Relaxed structures from a DFT study of Rh(acac)3 adsorbed on Rh(111) precovered with 5.1 H per nm²

They can include metastable forms and reference structures, such as a clean host or a free molecule. Learned potentials proposed many of the starting structures, and made any amorphous part.

A slab (C15H29O6Rh101), relaxed in rev-vdW-DF2 with the first 50 atoms held:
151
Lattice="13.4753 0 0 -6.7377 11.67 0 0 0 27.5" pbc="T T F"
Rh 0 1.556 6
Rh 2.695 1.556 6
Rh 5.39 1.556 6
Rh 8.085 1.556 6
Rh 10.78 1.556 6
Rh -1.347 3.89 6
Rh 1.348 3.89 6
Rh 4.043 3.89 6
Rh 6.738 3.89 6
Rh 9.433 3.89 6
Rh -2.695 6.224 6
Rh 0 6.224 6
Rh 2.695 6.224 6
Rh 5.39 6.224 6
Rh 8.085 6.224 6
Rh -4.043 8.558 6
Rh -1.347 8.558 6
Rh 1.348 8.558 6
Rh 4.043 8.558 6
Rh 6.738 8.558 6
Rh -5.39 10.892 6
Rh -2.695 10.892 6
Rh 0 10.892 6
Rh 2.695 10.892 6
Rh 5.39 10.892 6
Rh 1.348 0.778 8.2
Rh 4.043 0.778 8.2
Rh 6.738 0.778 8.2
Rh 9.433 0.778 8.2
Rh 12.128 0.778 8.2
Rh 0 3.112 8.2
Rh 2.695 3.112 8.2
Rh 5.39 3.112 8.2
Rh 8.085 3.112 8.2
Rh 10.78 3.112 8.2
Rh -1.347 5.446 8.2
Rh 1.348 5.446 8.2
Rh 4.043 5.446 8.2
Rh 6.738 5.446 8.2
Rh 9.433 5.446 8.2
Rh -2.695 7.78 8.2
Rh 0 7.78 8.2
Rh 2.695 7.78 8.2
Rh 5.39 7.78 8.2
Rh 8.085 7.78 8.2
Rh -4.043 10.114 8.2
Rh -1.347 10.114 8.2
Rh 1.348 10.114 8.2
Rh 4.043 10.114 8.2
Rh 6.738 10.114 8.2
Rh 4.035 2.333 10.348
Rh -1.349 7.006 10.347
Rh -0.003 0.006 10.386
Rh 5.389 0.001 10.363
Rh 8.089 0.035 10.405
Rh 10.783 0.015 10.378
Rh -1.341 2.342 10.367
Rh 1.331 2.326 10.37
Rh 6.738 2.344 10.377
Rh 9.434 2.355 10.392
Rh -2.68 4.665 10.363
Rh 0.003 4.668 10.355
Rh 2.693 4.667 10.36
Rh 5.404 4.659 10.376
Rh 8.083 4.668 10.361
Rh 1.359 7.011 10.36
Rh 4.052 7.003 10.369
Rh 6.741 6.993 10.361
Rh 9.419 6.993 10.37
Rh -2.698 9.332 10.367
Rh 0.008 9.345 10.365
Rh 2.701 9.348 10.369
Rh 5.389 9.335 10.368
Rh 8.08 9.336 10.371
Rh -4.05 11.667 10.37
Rh 5.344 1.543 12.507
Rh 2.696 1.583 12.542
Rh 10.773 1.56 12.52
Rh 1.355 3.911 12.512
Rh 4.027 3.86 12.536
Rh 9.494 3.918 12.499
Rh 0.008 6.247 12.511
Rh 5.412 6.23 12.537
Rh -2.664 6.259 12.501
Rh 8.086 1.577 12.617
Rh -1.292 3.965 12.633
Rh 2.678 6.206 12.581
Rh -4.05 8.514 12.555
Rh -1.346 8.526 12.552
Rh 1.325 8.538 12.583
Rh 4.065 8.529 12.59
Rh 6.745 8.495 12.551
Rh -5.393 10.89 12.603
Rh -2.696 10.899 12.579
Rh -0.006 10.917 12.571
Rh 2.691 10.918 12.569
Rh 5.38 10.876 12.561
Rh -0.09 1.582 12.707
Rh 6.705 3.85 12.694
Rh 8.104 6.174 12.653
H 1.363 0.806 13.543
H 4.028 5.402 13.533
H -4.035 10.1 13.55
H -1.344 10.117 13.545
H 1.33 10.15 13.549
H 6.743 10.09 13.539
H 2.681 7.743 13.564
H 4.04 10.116 13.553
O 11.083 1.778 14.516
O 9.543 4.53 14.489
C -1.007 2.009 14.627
C 8.38 5.312 14.607
O 8.028 2.188 14.716
C 6.983 3.092 14.724
C -0.673 3.465 14.666
H 0.425 3.639 14.663
C 7.138 4.529 14.702
H 5.488 1.535 14.949
H 6.289 5.086 15.112
H 4.897 3.183 15.337
H -4.055 7.093 15.254
C 5.763 2.51 15.398
H 0.307 5.792 15.445
H 12.856 0.071 15.514
C 8.56 6.478 15.559
H 7.665 7.118 15.566
C -0.409 1.131 15.712
Rh 9.739 2.864 15.669
C -1.236 4.292 15.718
H 0.678 1.274 15.778
H -1.312 6.416 15.873
C -0.588 5.605 16.055
H 6.008 2.308 16.458
O -2.206 3.946 16.463
H 8.741 6.089 16.575
O 9.901 1.175 16.747
H 12.604 1.402 16.679
O 8.532 3.765 17.004
H -0.332 5.624 17.125
H 2.158 10.506 17.575
C 9.194 0.936 17.783
C 8.08 3.165 18.048
H 6.356 4.418 18.276
C 2.597 11.201 18.307
C 8.333 1.843 18.429
H 3.662 10.944 18.398
C 7.182 4.033 18.893
H 7.829 1.488 19.326
H 7.75 4.904 19.252
H 2.099 11.067 19.274
H 6.773 3.49 19.751

A slab (C15H29O6Rh101), relaxed in rev-vdW-DF2 with the first 50 atoms held:
151
Lattice="13.4753 0 0 -6.7377 11.67 0 0 0 27.5" pbc="T T F"
Rh 0 1.556 6
Rh 2.695 1.556 6
Rh 5.39 1.556 6
Rh 8.085 1.556 6
Rh 10.78 1.556 6
Rh -1.347 3.89 6
Rh 1.348 3.89 6
Rh 4.043 3.89 6
Rh 6.738 3.89 6
Rh 9.433 3.89 6
Rh -2.695 6.224 6
Rh 0 6.224 6
Rh 2.695 6.224 6
Rh 5.39 6.224 6
Rh 8.085 6.224 6
Rh -4.043 8.558 6
Rh -1.347 8.558 6
Rh 1.348 8.558 6
Rh 4.043 8.558 6
Rh 6.738 8.558 6
Rh -5.39 10.892 6
Rh -2.695 10.892 6
Rh 0 10.892 6
Rh 2.695 10.892 6
Rh 5.39 10.892 6
Rh 1.348 0.778 8.2
Rh 4.043 0.778 8.2
Rh 6.738 0.778 8.2
Rh 9.433 0.778 8.2
Rh 12.128 0.778 8.2
Rh 0 3.112 8.2
Rh 2.695 3.112 8.2
Rh 5.39 3.112 8.2
Rh 8.085 3.112 8.2
Rh 10.78 3.112 8.2
Rh -1.347 5.446 8.2
Rh 1.348 5.446 8.2
Rh 4.043 5.446 8.2
Rh 6.738 5.446 8.2
Rh 9.433 5.446 8.2
Rh -2.695 7.78 8.2
Rh 0 7.78 8.2
Rh 2.695 7.78 8.2
Rh 5.39 7.78 8.2
Rh 8.085 7.78 8.2
Rh -4.043 10.114 8.2
Rh -1.347 10.114 8.2
Rh 1.348 10.114 8.2
Rh 4.043 10.114 8.2
Rh 6.738 10.114 8.2
Rh 1.344 6.999 10.349
Rh 2.692 0.003 10.355
Rh 5.387 0.014 10.36
Rh 8.088 0.001 10.364
Rh -1.344 2.328 10.37
Rh 1.349 2.332 10.369
Rh 4.048 2.349 10.371
Rh 9.435 2.326 10.359
Rh 6.74 2.35 10.382
Rh 0.004 4.665 10.366
Rh 2.709 4.662 10.379
Rh 5.392 4.667 10.364
Rh 8.075 4.664 10.379
Rh 10.78 4.665 10.363
Rh -1.358 7.002 10.363
Rh 4.037 7.017 10.369
Rh 6.72 6.992 10.389
Rh 9.402 6.987 10.404
Rh -2.706 9.334 10.361
Rh -0.01 9.342 10.351
Rh 2.695 9.341 10.357
Rh 5.378 9.338 10.367
Rh 8.072 9.327 10.373
Rh 4.055 11.66 10.375
Rh 6.731 11.665 10.375
Rh 2.716 1.545 12.548
Rh 5.374 1.56 12.539
Rh 9.462 3.877 12.508
Rh 0.024 6.25 12.55
Rh 2.648 6.25 12.507
Rh 5.335 6.272 12.507
Rh 1.309 8.566 12.51
Rh 6.749 8.555 12.514
Rh -5.375 10.929 12.531
Rh 2.663 10.87 12.534
Rh 0.019 1.536 12.573
Rh 8.082 1.57 12.566
Rh 10.781 1.564 12.572
Rh -1.359 3.891 12.579
Rh 1.356 3.914 12.572
Rh -2.71 6.216 12.573
Rh 8.073 6.227 12.611
Rh -4.051 8.561 12.569
Rh -1.327 8.586 12.553
Rh 3.952 8.574 12.636
Rh -2.677 10.924 12.556
Rh -0.028 10.861 12.55
Rh 6.784 3.896 12.698
Rh 4.097 3.955 12.705
Rh 5.433 10.803 12.7
H 6.732 0.766 13.533
H 9.437 0.793 13.541
H 12.127 0.774 13.54
H 0 3.111 13.544
H 2.695 3.084 13.519
H -1.343 5.45 13.546
H -2.705 7.771 13.544
H -4.035 10.136 13.538
O 4.833 6.045 14.511
O 6.431 8.732 14.509
C 5.528 9.809 14.62
C 6.01 3.952 14.723
C 7.335 4.526 14.726
C 4.716 4.652 14.657
O 7.608 5.88 14.71
C 4.106 9.353 14.675
H 3.396 10.207 14.672
H 9.431 3.983 14.909
H 5.95 2.938 15.133
H 8.288 2.671 15.347
C 8.454 3.756 15.384
H 2.682 4.704 15.382
H 1.616 9.033 15.504
H 7.006 11.143 15.477
C 3.654 4.282 15.676
Rh 6.191 7.039 15.679
C 3.694 8.462 15.744
C 5.992 10.777 15.695
H 3.549 3.191 15.752
H 5.31 11.636 15.769
H 1.908 7.312 15.878
C 2.237 8.342 16.09
H 8.538 4.089 16.436
O 4.497 7.822 16.495
H 3.943 4.691 16.658
O 7.587 8.036 16.728
H 6.014 10.246 16.664
O 6.053 5.551 17.03
H 2.098 8.518 17.167
H -3.353 8.375 17.504
C 8.17 7.557 17.758
C 6.816 5.471 18.061
H 6.605 3.353 18.308
C -4.158 8.397 18.255
C 7.835 6.361 18.42
H -4.48 9.443 18.352
C 6.536 4.264 18.92
H -3.767 8.038 19.214
H 5.505 4.32 19.3
H 8.412 6.113 19.309
H 7.228 4.189 19.766

A slab (C15H29O6Rh101), relaxed in rev-vdW-DF2 with the first 50 atoms held:
151
Lattice="13.4753 0 0 -6.7377 11.67 0 0 0 27.5" pbc="T T F"
Rh 0 1.556 6
Rh 2.695 1.556 6
Rh 5.39 1.556 6
Rh 8.085 1.556 6
Rh 10.78 1.556 6
Rh -1.347 3.89 6
Rh 1.348 3.89 6
Rh 4.043 3.89 6
Rh 6.738 3.89 6
Rh 9.433 3.89 6
Rh -2.695 6.224 6
Rh 0 6.224 6
Rh 2.695 6.224 6
Rh 5.39 6.224 6
Rh 8.085 6.224 6
Rh -4.043 8.558 6
Rh -1.347 8.558 6
Rh 1.348 8.558 6
Rh 4.043 8.558 6
Rh 6.738 8.558 6
Rh -5.39 10.892 6
Rh -2.695 10.892 6
Rh 0 10.892 6
Rh 2.695 10.892 6
Rh 5.39 10.892 6
Rh 1.348 0.778 8.2
Rh 4.043 0.778 8.2
Rh 6.738 0.778 8.2
Rh 9.433 0.778 8.2
Rh 12.128 0.778 8.2
Rh 0 3.112 8.2
Rh 2.695 3.112 8.2
Rh 5.39 3.112 8.2
Rh 8.085 3.112 8.2
Rh 10.78 3.112 8.2
Rh -1.347 5.446 8.2
Rh 1.348 5.446 8.2
Rh 4.043 5.446 8.2
Rh 6.738 5.446 8.2
Rh 9.433 5.446 8.2
Rh -2.695 7.78 8.2
Rh 0 7.78 8.2
Rh 2.695 7.78 8.2
Rh 5.39 7.78 8.2
Rh 8.085 7.78 8.2
Rh -4.043 10.114 8.2
Rh -1.347 10.114 8.2
Rh 1.348 10.114 8.2
Rh 4.043 10.114 8.2
Rh 6.738 10.114 8.2
Rh 4.035 2.333 10.348
Rh -0.002 0.01 10.372
Rh 8.085 0.035 10.402
Rh 10.78 0.02 10.365
Rh -1.342 2.345 10.365
Rh 1.331 2.328 10.37
Rh 6.737 2.344 10.376
Rh 9.432 2.357 10.39
Rh -2.68 4.668 10.367
Rh 0.001 4.672 10.355
Rh 2.691 4.668 10.36
Rh 5.404 4.658 10.375
Rh 8.083 4.669 10.362
Rh -1.349 7.008 10.364
Rh 1.356 7.011 10.368
Rh 4.052 6.998 10.367
Rh 6.745 6.991 10.362
Rh 9.424 6.994 10.38
Rh -5.387 9.336 10.365
Rh -2.693 9.331 10.375
Rh 0.004 9.341 10.376
Rh 2.697 9.346 10.364
Rh 5.393 9.336 10.352
Rh -4.047 11.668 10.367
Rh -1.349 11.668 10.364
Rh 5.34 1.546 12.506
Rh 10.768 1.542 12.515
Rh 2.689 1.581 12.545
Rh 1.358 3.91 12.511
Rh 4.026 3.86 12.534
Rh 9.487 3.912 12.503
Rh -2.68 6.219 12.528
Rh 0.025 6.209 12.536
Rh 5.417 6.232 12.537
Rh 6.733 8.532 12.523
Rh 2.724 10.908 12.54
Rh 5.377 10.85 12.511
Rh 8.088 1.572 12.618
Rh -1.292 3.952 12.628
Rh 2.699 6.207 12.586
Rh -4.097 8.536 12.58
Rh -1.346 8.557 12.617
Rh 1.377 8.565 12.615
Rh 4.088 8.57 12.551
Rh -5.43 10.884 12.569
Rh -2.705 10.921 12.582
Rh 0 10.937 12.575
Rh -0.097 1.558 12.706
Rh 6.703 3.845 12.693
Rh 8.086 6.165 12.669
H 1.35 0.792 13.536
H 4.039 5.406 13.538
H -2.71 7.771 13.541
H -4.085 10.116 13.544
H 0.016 7.769 13.556
H 2.737 7.774 13.557
H -1.352 10.156 13.56
H 1.368 10.167 13.55
O 11.071 1.757 14.509
O 9.525 4.514 14.5
C -1.018 1.982 14.62
C 8.358 5.291 14.621
O 8.016 2.165 14.713
C 6.97 3.067 14.722
C -0.683 3.438 14.67
H 0.415 3.61 14.667
C 7.119 4.503 14.707
H 5.476 1.504 14.934
H 6.266 5.055 15.116
H 4.883 3.15 15.334
H 9.389 7.058 15.328
C 5.749 2.477 15.39
H 12.85 0.033 15.48
H 0.314 5.744 15.49
C 8.518 6.444 15.594
H 7.626 7.088 15.582
C -0.423 1.091 15.697
Rh 9.726 2.838 15.669
C -1.242 4.254 15.732
H 0.663 1.239 15.773
H -1.298 6.375 15.929
C -0.583 5.555 16.095
H 5.994 2.267 16.448
O -2.218 3.907 16.471
H 8.662 6.038 16.61
O 9.895 1.145 16.74
H 12.581 1.344 16.665
O 8.515 3.727 17.007
H -0.328 5.548 17.165
H 2.227 10.463 17.574
C 9.198 0.903 17.783
C 8.067 3.123 18.049
H 6.33 4.358 18.276
C 2.626 11.173 18.315
C 8.333 1.804 18.432
H 3.695 10.947 18.434
C 7.16 3.982 18.893
H 7.835 1.445 19.331
H 7.718 4.86 19.252
H 2.108 11.029 19.27
H 6.756 3.436 19.753

A slab (C15H29O6Rh101), relaxed in rev-vdW-DF2 with the first 50 atoms held:
151
Lattice="13.4753 0 0 -6.7377 11.67 0 0 0 27.5" pbc="T T F"
Rh 0 1.556 6
Rh 2.695 1.556 6
Rh 5.39 1.556 6
Rh 8.085 1.556 6
Rh 10.78 1.556 6
Rh -1.347 3.89 6
Rh 1.348 3.89 6
Rh 4.043 3.89 6
Rh 6.738 3.89 6
Rh 9.433 3.89 6
Rh -2.695 6.224 6
Rh 0 6.224 6
Rh 2.695 6.224 6
Rh 5.39 6.224 6
Rh 8.085 6.224 6
Rh -4.043 8.558 6
Rh -1.347 8.558 6
Rh 1.348 8.558 6
Rh 4.043 8.558 6
Rh 6.738 8.558 6
Rh -5.39 10.892 6
Rh -2.695 10.892 6
Rh 0 10.892 6
Rh 2.695 10.892 6
Rh 5.39 10.892 6
Rh 1.348 0.778 8.2
Rh 4.043 0.778 8.2
Rh 6.738 0.778 8.2
Rh 9.433 0.778 8.2
Rh 12.128 0.778 8.2
Rh 0 3.112 8.2
Rh 2.695 3.112 8.2
Rh 5.39 3.112 8.2
Rh 8.085 3.112 8.2
Rh 10.78 3.112 8.2
Rh -1.347 5.446 8.2
Rh 1.348 5.446 8.2
Rh 4.043 5.446 8.2
Rh 6.738 5.446 8.2
Rh 9.433 5.446 8.2
Rh -2.695 7.78 8.2
Rh 0 7.78 8.2
Rh 2.695 7.78 8.2
Rh 5.39 7.78 8.2
Rh 8.085 7.78 8.2
Rh -4.043 10.114 8.2
Rh -1.347 10.114 8.2
Rh 1.348 10.114 8.2
Rh 4.043 10.114 8.2
Rh 6.738 10.114 8.2
Rh 1.345 7 10.349
Rh 2.693 0.004 10.363
Rh 5.387 0.014 10.359
Rh 8.088 0.001 10.364
Rh 1.352 2.329 10.368
Rh 4.047 2.348 10.373
Rh 6.739 2.35 10.382
Rh 9.434 2.325 10.359
Rh 12.131 2.324 10.363
Rh 0.004 4.665 10.358
Rh 2.712 4.663 10.378
Rh 5.392 4.668 10.365
Rh 8.075 4.663 10.377
Rh 10.778 4.665 10.362
Rh -1.358 7.002 10.362
Rh 4.039 7.017 10.369
Rh 6.721 6.993 10.391
Rh 9.403 6.986 10.403
Rh -2.706 9.335 10.361
Rh -0.01 9.343 10.352
Rh 2.695 9.342 10.357
Rh 5.38 9.339 10.369
Rh 8.073 9.329 10.375
Rh 4.055 11.659 10.375
Rh 6.734 11.663 10.384
Rh 5.374 1.556 12.539
Rh -1.33 3.876 12.545
Rh 1.33 3.917 12.545
Rh 9.464 3.881 12.508
Rh 0.024 6.234 12.547
Rh 2.652 6.25 12.508
Rh 5.335 6.272 12.508
Rh 1.309 8.562 12.507
Rh 6.747 8.557 12.516
Rh 2.664 10.871 12.534
Rh -0.004 1.582 12.575
Rh 2.729 1.569 12.574
Rh 8.083 1.571 12.564
Rh 10.79 1.571 12.566
Rh -2.708 6.208 12.575
Rh 8.075 6.226 12.611
Rh -4.043 8.553 12.567
Rh -1.324 8.581 12.553
Rh 3.951 8.573 12.635
Rh -5.375 10.897 12.559
Rh -2.664 10.915 12.556
Rh -0.025 10.86 12.552
Rh 6.785 3.895 12.695
Rh 4.094 3.96 12.709
Rh 5.42 10.8 12.708
H 1.353 0.802 13.54
H 6.738 0.766 13.533
H 9.439 0.796 13.533
H 12.12 0.797 13.544
H 2.682 3.107 13.522
H -1.328 5.429 13.54
H -2.698 7.758 13.545
H -4.026 10.114 13.543
O 4.838 6.042 14.514
O 6.423 8.733 14.512
C 5.513 9.803 14.625
C 6.017 3.95 14.722
C 7.341 4.525 14.722
C 4.723 4.649 14.66
O 7.614 5.879 14.708
C 4.094 9.336 14.678
H 3.377 10.185 14.676
H 9.438 3.978 14.89
H 5.958 2.935 15.131
H 8.296 2.669 15.338
C 8.465 3.754 15.373
H 2.692 4.701 15.395
H 1.608 9 15.516
H 6.981 11.13 15.509
C 3.665 4.277 15.682
Rh 6.197 7.036 15.68
C 3.691 8.443 15.748
C 5.963 10.769 15.709
H 3.559 3.185 15.753
H 5.283 11.629 15.774
H 1.914 7.279 15.875
C 2.236 8.309 16.096
H 8.56 4.088 16.422
O 4.501 7.812 16.5
H 3.959 4.681 16.664
O 7.604 8.032 16.715
H 5.968 10.235 16.677
O 6.074 5.548 17.032
H 2.097 8.475 17.175
H -3.308 8.347 17.411
C 8.22 7.538 17.718
C 6.868 5.454 18.038
C -4.089 8.367 18.187
H 6.638 3.336 18.27
H -4.401 9.414 18.303
C 7.904 6.333 18.373
C 6.606 4.241 18.895
H -3.669 7.997 19.13
H 8.509 6.071 19.239
H 5.593 4.306 19.318
H 7.332 4.147 19.71

A slab (C15H29O6Rh101), relaxed in rev-vdW-DF2 with the first 50 atoms held:
151
Lattice="13.4753 0 0 -6.7377 11.67 0 0 0 27.5" pbc="T T F"
Rh 0 1.556 6
Rh 2.695 1.556 6
Rh 5.39 1.556 6
Rh 8.085 1.556 6
Rh 10.78 1.556 6
Rh -1.347 3.89 6
Rh 1.348 3.89 6
Rh 4.043 3.89 6
Rh 6.738 3.89 6
Rh 9.433 3.89 6
Rh -2.695 6.224 6
Rh 0 6.224 6
Rh 2.695 6.224 6
Rh 5.39 6.224 6
Rh 8.085 6.224 6
Rh -4.043 8.558 6
Rh -1.347 8.558 6
Rh 1.348 8.558 6
Rh 4.043 8.558 6
Rh 6.738 8.558 6
Rh -5.39 10.892 6
Rh -2.695 10.892 6
Rh 0 10.892 6
Rh 2.695 10.892 6
Rh 5.39 10.892 6
Rh 1.348 0.778 8.2
Rh 4.043 0.778 8.2
Rh 6.738 0.778 8.2
Rh 9.433 0.778 8.2
Rh 12.128 0.778 8.2
Rh 0 3.112 8.2
Rh 2.695 3.112 8.2
Rh 5.39 3.112 8.2
Rh 8.085 3.112 8.2
Rh 10.78 3.112 8.2
Rh -1.347 5.446 8.2
Rh 1.348 5.446 8.2
Rh 4.043 5.446 8.2
Rh 6.738 5.446 8.2
Rh 9.433 5.446 8.2
Rh -2.695 7.78 8.2
Rh 0 7.78 8.2
Rh 2.695 7.78 8.2
Rh 5.39 7.78 8.2
Rh 8.085 7.78 8.2
Rh -4.043 10.114 8.2
Rh -1.347 10.114 8.2
Rh 1.348 10.114 8.2
Rh 4.043 10.114 8.2
Rh 6.738 10.114 8.2
Rh -0.001 0.002 10.354
Rh 2.698 -0.001 10.366
Rh 5.39 0 10.371
Rh 8.082 0 10.363
Rh 10.78 0 10.363
Rh -1.349 2.337 10.365
Rh 1.348 2.333 10.361
Rh 4.046 2.331 10.363
Rh 6.736 2.333 10.364
Rh 9.431 2.335 10.356
Rh -2.694 4.668 10.366
Rh 0 4.669 10.366
Rh 2.693 4.666 10.354
Rh 5.39 4.668 10.361
Rh 8.084 4.671 10.366
Rh -1.349 7.003 10.36
Rh 1.345 7.004 10.358
Rh 4.043 7.002 10.354
Rh 6.737 7.002 10.365
Rh 9.43 7.002 10.364
Rh -5.389 9.337 10.365
Rh -2.696 9.339 10.364
Rh -0.002 9.339 10.364
Rh 2.695 9.337 10.364
Rh 5.393 9.337 10.362
Rh -0.004 1.532 12.542
Rh 2.679 1.571 12.544
Rh 8.111 1.569 12.541
Rh 10.771 1.557 12.537
Rh 4.03 3.899 12.53
Rh 6.727 3.877 12.549
Rh 9.432 3.877 12.535
Rh -2.708 6.236 12.547
Rh 2.692 6.221 12.518
Rh -1.349 8.538 12.548
Rh 1.352 8.547 12.537
Rh 4.049 8.529 12.543
Rh -4.03 8.565 12.549
Rh -5.405 10.897 12.537
Rh 5.389 1.601 12.584
Rh -1.365 3.876 12.582
Rh 1.381 3.902 12.55
Rh 5.354 6.232 12.555
Rh 8.104 6.211 12.579
Rh 0.025 6.251 12.553
Rh 6.719 8.577 12.554
Rh -2.73 10.872 12.581
Rh 0.035 10.874 12.579
Rh 2.687 10.902 12.553
Rh 5.404 10.909 12.552
H 4.013 0.792 13.543
H 6.776 0.795 13.539
H 0.015 3.094 13.533
H 6.735 5.429 13.54
H -1.349 5.461 13.535
H 8.099 7.784 13.543
H -1.349 10.08 13.543
H 4.057 10.099 13.525
H 9.856 3.85 14.695
H -5.628 10.59 14.704
H 1.269 8.999 14.751
H 1.36 0.541 15.424
H 8.358 3.207 15.44
H 2.515 7.977 15.522
C 9.33 3.663 15.668
C 1.657 8.629 15.733
C -5.494 11.146 15.668
H 9.194 4.64 16.147
H -4.581 10.758 16.136
O 10.061 1.486 16.165
H 0.849 8.059 16.208
O 3.224 10.311 16.217
O 5.742 11.644 16.171
C 10.175 2.725 16.482
C 2.087 9.817 16.548
C 6.752 10.928 16.505
Rh 10.845 0.054 17.343
C 11.006 3.268 17.476
C 6.807 9.975 17.536
H -2.459 4.355 17.552
H 7.74 9.42 17.628
C 1.229 10.285 17.558
H 0.276 9.768 17.656
C 11.819 2.571 18.382
O 11.887 1.299 18.516
C 5.799 9.661 18.46
C 1.465 11.337 18.455
O 9.281 0.352 18.557
O 4.665 10.245 18.572
H 0.286 3.104 19.098
H 6.801 1.101 19.198
C -0.765 3.336 19.327
H -0.915 4.418 19.251
H 5.267 7.761 19.282
C 7.125 0.074 19.427
H 7.018 8.114 19.376
H -0.482 11.079 19.382
C 6.015 8.549 19.454
H 7.533 0.082 20.448
H -0.953 3.008 20.358
H 5.857 8.931 20.472
